Relaxed structures: P63/mmc MoTe2(0001) on Cmcm InBr(111)

7 cells of MoTe2(0001) on 2 of InBr(111), with [1-100] along [10-1]; the film is strained by +4.1% and +1.7% in the plane and −1.8% along its normal. The learned potential PET-MAD placed the film on the substrate, for up to three pairs of terminations. DFT then relaxed up to 6 Å on each side of the interface, with the rest of the substrate held and the rest of the film rigid, and the same atoms of each slab alone.

The strained slab of P63/mmc MoTe2(0001) alone (28 Mo and 56 Te atoms), relaxed in r2SCAN+rVV10:
84
Lattice="6.3916 0 0 -3.167 12.6268 0 0 0 38.4" pbc="T T F"
Te 3.042 0.373 7.05
Te -0.149 2.177 7.05
Te 3.05 3.98 7.05
Te -0.141 5.784 7.05
Te 3.059 7.588 7.05
Te -0.133 9.392 7.05
Te 3.067 11.196 7.05
Mo 5.164 0.377 8.811
Mo 1.972 2.181 8.811
Mo 5.172 3.985 8.811
Mo 1.981 5.788 8.811
Mo -1.211 7.592 8.811
Mo 1.989 9.396 8.811
Mo -1.203 11.2 8.811
Te 3.041 0.376 10.571
Te -0.151 2.18 10.571
Te 3.049 3.984 10.571
Te -0.142 5.788 10.571
Te 3.058 7.592 10.571
Te -0.134 9.395 10.571
Te 3.066 11.199 10.571
Te 5.138 0.375 13.936
Te 1.947 2.178 13.936
Te 5.146 3.982 13.936
Te 1.955 5.786 13.936
Te -1.237 7.59 13.936
Te 1.963 9.394 13.936
Te -1.229 11.197 13.936
Mo 3.013 0.372 15.702
Mo -0.179 2.176 15.702
Mo 3.021 3.98 15.702
Mo -0.171 5.784 15.702
Mo 3.029 7.588 15.702
Mo -0.162 9.392 15.702
Mo 3.037 11.195 15.702
Te 5.137 0.372 17.467
Te 1.945 2.176 17.467
Te 5.145 3.98 17.467
Te 1.953 5.784 17.467
Te -1.238 7.588 17.467
Te 1.962 9.392 17.467
Te -1.23 11.195 17.467
Te 3.015 0.375 20.929
Te -0.177 2.179 20.929
Te 3.023 3.983 20.929
Te -0.168 5.786 20.929
Te 3.031 7.59 20.929
Te -0.16 9.394 20.929
Te 3.04 11.198 20.929
Mo 5.139 0.375 22.695
Mo 1.947 2.179 22.695
Mo 5.147 3.983 22.695
Mo 1.956 5.787 22.695
Mo -1.236 7.59 22.695
Mo 1.964 9.394 22.695
Mo -1.228 11.198 22.695
Te 3.016 0.371 24.459
Te -0.176 2.175 24.459
Te 3.024 3.979 24.459
Te -0.168 5.783 24.459
Te 3.032 7.586 24.459
Te -0.16 9.39 24.459
Te 3.04 11.194 24.459
Te 5.116 0.372 27.831
Te 1.924 2.176 27.831
Te 5.124 3.98 27.831
Te 1.932 5.783 27.831
Te -1.259 7.587 27.831
Te 1.941 9.391 27.831
Te -1.251 11.195 27.831
Mo 2.99 0.371 29.591
Mo -0.202 2.175 29.591
Mo 2.998 3.978 29.591
Mo -0.194 5.782 29.591
Mo 3.006 7.586 29.591
Mo -0.185 9.39 29.591
Mo 3.014 11.194 29.591
Te 5.114 0.37 31.35
Te 1.923 2.173 31.35
Te 5.122 3.977 31.35
Te 1.931 5.781 31.35
Te -1.261 7.585 31.35
Te 1.939 9.389 31.35
Te -1.253 11.193 31.35
